Relaxed point defects in CaRh2Si (Pnma)

Each is one defect in a periodic cell, named by the atoms that it adds and removes. Nearby atoms may have rearranged, and its site needn't be the most stable one. Unless it was free, the lattice is the bulk crystal's, which may come from another functional.

One Ca vacancy (Ca15Rh32Si16), relaxed in r2SCAN:
63
Lattice="0 0 -11.2028 -6.9502 6.8067 -5.6014 13.9003 0 22.4055" pbc="T T T"
Rh -2.208 3.037 -11.807
Si -2.59 5.032 -10.498
Rh -4.53 6.476 -10.509
Rh -0.849 3.502 -9.384
Si -0.637 1.697 -7.77
Rh 1.298 0.292 -7.692
Ca -3.559 5.021 -7.73
Ca -0.226 5.071 -6.394
Rh -2.259 3.038 -6.203
Ca 0.183 1.701 -4.917
Si -2.751 5.134 -4.892
Rh -4.842 6.541 -4.803
Si 0.744 5.261 -3.682
Rh -1.271 6.47 -3.457
Ca 3.517 1.838 -3.433
Rh -1.077 3.703 -3.434
Rh 1.302 0.408 -2.215
Si -0.718 1.671 -2.072
Ca -3.554 5.05 -2.082
Ca 0.062 4.785 -0.808
Rh 4.493 0.323 -0.669
Rh 4.532 3.078 -0.67
Si 2.513 1.717 -0.579
Rh 0.188 1.68 0.066
Rh 2.31 6.426 0.571
Si 4.24 5.054 0.711
Rh 2.176 3.645 0.849
Ca 3.62 1.692 2.133
Si 0.789 5.22 2.073
Rh 5.789 3.748 2.166
Rh -1.258 6.407 2.173
Rh 8.09 0.277 3.459
Si 6.192 1.744 3.53
Rh 1.301 3.083 3.523
Ca 3.405 5.158 3.506
Rh 4.787 0.272 4.915
Si 2.795 1.654 4.928
Ca 6.896 5.168 4.862
Rh 4.701 3.084 4.963
Rh 2.268 3.819 6.119
Rh 2.294 6.529 6.186
Ca 7.067 1.667 6.349
Si 4.295 5.127 6.326
Rh 6.064 6.694 7.433
Ca 10.565 1.703 7.659
Si 7.752 5.02 7.721
Rh 5.723 3.827 7.786
Rh 8.111 0.323 9.089
Si 6.093 1.692 9.14
Rh 8.108 3.056 9.08
Ca 3.351 5.171 9.084
Si 9.665 1.723 10.476
Ca 6.827 5.123 10.502
Rh 11.696 0.361 10.653
Ca 7.041 1.675 11.903
Rh 9.264 3.707 11.859
Ca 10.627 1.695 13.307
Si 7.778 5.125 13.252
Rh 5.802 6.492 13.309
Rh 8.189 3.068 14.639
Si 9.646 1.672 16.067
Rh 11.693 0.337 16.151
Rh 9.23 3.748 17.424

One Rh vacancy (Ca16Rh31Si16), relaxed in r2SCAN:
63
Lattice="0 0 -11.2028 -6.9502 6.8067 -5.6014 13.9003 0 22.4055" pbc="T T T"
Rh -2.289 3.125 -11.918
Si -2.661 5.089 -10.5
Rh -4.584 6.538 -10.415
Rh -1.169 3.731 -9
Si -0.804 1.716 -7.663
Ca -3.58 5.115 -7.696
Ca -0.103 5.097 -6.319
Rh -2.263 3.102 -6.249
Rh -4.744 6.442 -5.023
Ca 0.144 1.785 -4.871
Si -2.706 5.144 -4.865
Si 0.773 5.1 -3.517
Ca 3.62 1.711 -3.42
Rh -1.237 3.755 -3.432
Rh -1.182 6.509 -3.446
Rh 1.214 0.339 -2.136
Si -0.772 1.708 -2.083
Rh 1.186 3.097 -2.142
Ca -3.672 5.203 -2.094
Si 2.709 1.746 -0.686
Rh 4.73 3.116 -0.655
Ca -0.082 5.117 -0.689
Rh 4.655 0.34 -0.614
Ca 0.1 1.729 0.706
Rh 2.342 3.71 0.733
Si 4.298 5.128 0.718
Rh 2.304 6.485 0.678
Ca 3.582 1.615 2.127
Si 0.801 5.064 2.093
Rh -1.164 6.485 2.132
Rh 5.742 3.725 2.155
Rh 8.156 0.335 3.448
Si 6.192 1.727 3.536
Rh 1.222 2.885 3.521
Ca 3.366 5.05 3.524
Ca 6.783 5.141 4.822
Rh 4.705 0.331 4.957
Si 2.775 1.733 4.98
Rh 4.738 3.11 5.007
Rh 2.251 6.5 6.25
Ca 7.102 1.737 6.333
Rh 2.362 3.74 6.322
Si 4.281 5.211 6.347
Si 7.688 4.924 7.546
Ca 10.543 1.715 7.703
Rh 5.67 3.709 7.748
Rh 5.903 6.487 7.837
Rh 8.181 0.313 9.048
Si 6.188 1.654 9.146
Rh 8.088 3.118 9.085
Ca 3.352 5.109 9.128
Ca 6.919 5.325 10.435
Rh 11.582 0.359 10.515
Si 9.625 1.735 10.479
Rh 9.226 3.781 11.812
Ca 7.073 1.751 11.918
Ca 10.557 1.699 13.26
Si 7.725 5.109 13.259
Rh 5.784 6.509 13.331
Rh 8.166 3.109 14.66
Rh 11.633 0.328 16.13
Si 9.663 1.684 16.065
Rh 9.247 3.709 17.391

One Si vacancy (Ca16Rh32Si15), relaxed in r2SCAN:
63
Lattice="0 0 -11.2028 -6.9502 6.8067 -5.6014 13.9003 0 22.4055" pbc="T T T"
Rh -2.249 3.078 -11.863
Rh -4.696 6.421 -10.616
Si -2.693 5.103 -10.485
Rh -1.226 3.722 -9.094
Rh 1.125 0.258 -7.714
Si -0.789 1.702 -7.687
Ca -3.607 5.095 -7.693
Ca -0.16 5.141 -6.324
Rh -2.256 3.08 -6.236
Ca 0.241 1.702 -4.949
Si -2.704 5.09 -4.874
Rh -4.626 6.518 -4.885
Ca 3.578 1.702 -3.628
Rh -1.166 3.715 -3.481
Si 0.765 5.127 -3.549
Rh -1.264 6.498 -3.44
Rh 1.232 0.322 -2.172
Rh 1.232 3.081 -2.172
Si -0.742 1.702 -2.104
Ca -3.593 5.083 -2.096
Rh 4.672 0.317 -0.662
Si 2.729 1.702 -0.7
Rh 4.672 3.087 -0.662
Ca -0.125 5.117 -0.723
Rh 2.27 6.476 0.649
Ca 0.136 1.702 0.698
Rh 2.324 3.692 0.716
Si 4.246 5.12 0.727
Si 0.761 5.1 2.066
Rh 5.686 3.712 2.162
Rh -1.211 6.494 2.168
Ca 3.417 1.702 2.444
Rh 8.135 0.322 3.429
Rh 1.125 3.146 3.488
Ca 3.357 5.127 3.505
Si 6.16 1.702 3.554
Ca 6.825 5.093 4.879
Rh 4.711 0.306 4.984
Rh 4.711 3.097 4.984
Rh 2.254 3.789 6.189
Rh 2.275 6.495 6.226
Ca 7.09 1.702 6.326
Si 4.257 5.107 6.319
Ca 10.571 1.702 7.674
Si 7.711 5.11 7.667
Rh 5.724 6.488 7.711
Rh 5.739 3.716 7.769
Rh 8.155 0.319 9.055
Si 6.168 1.702 9.132
Rh 8.155 3.084 9.055
Ca 3.343 5.116 9.111
Rh 11.651 0.325 10.543
Si 9.66 1.702 10.468
Ca 6.79 5.07 10.48
Rh 9.226 3.715 11.827
Ca 7.053 1.702 11.934
Ca 10.542 1.702 13.286
Si 7.715 5.083 13.255
Rh 5.784 6.495 13.323
Rh 8.135 3.082 14.632
Si 9.655 1.702 16.072
Rh 11.644 0.323 16.17
Rh 9.221 3.734 17.453
